Relaxed structures from a DFT study of gaseous IBr; name: iodine monobromide

They can include metastable forms and fragments. An ion may have rearranged or come apart. Learned potentials proposed many of the starting structures.

The neutral form of IBr (1 Br and 1 I atoms, singlet), relaxed in ωB97X-D3(BJ):
2
pbc="F F F"
I 0.112 -0.282 -1.185
Br -0.112 0.282 1.185

The cation of IBr (1 Br and 1 I atoms, charge +1, doublet), relaxed in ωB97X-D3(BJ):
2
pbc="F F F"
I 0.122 -0.289 -1.136
Br -0.122 0.289 1.136

The anion of IBr (1 Br and 1 I atoms, charge -1, doublet), relaxed in ωB97X-D3(BJ):
2
pbc="F F F"
I 0.193 -0.331 -1.438
Br -0.193 0.331 1.438
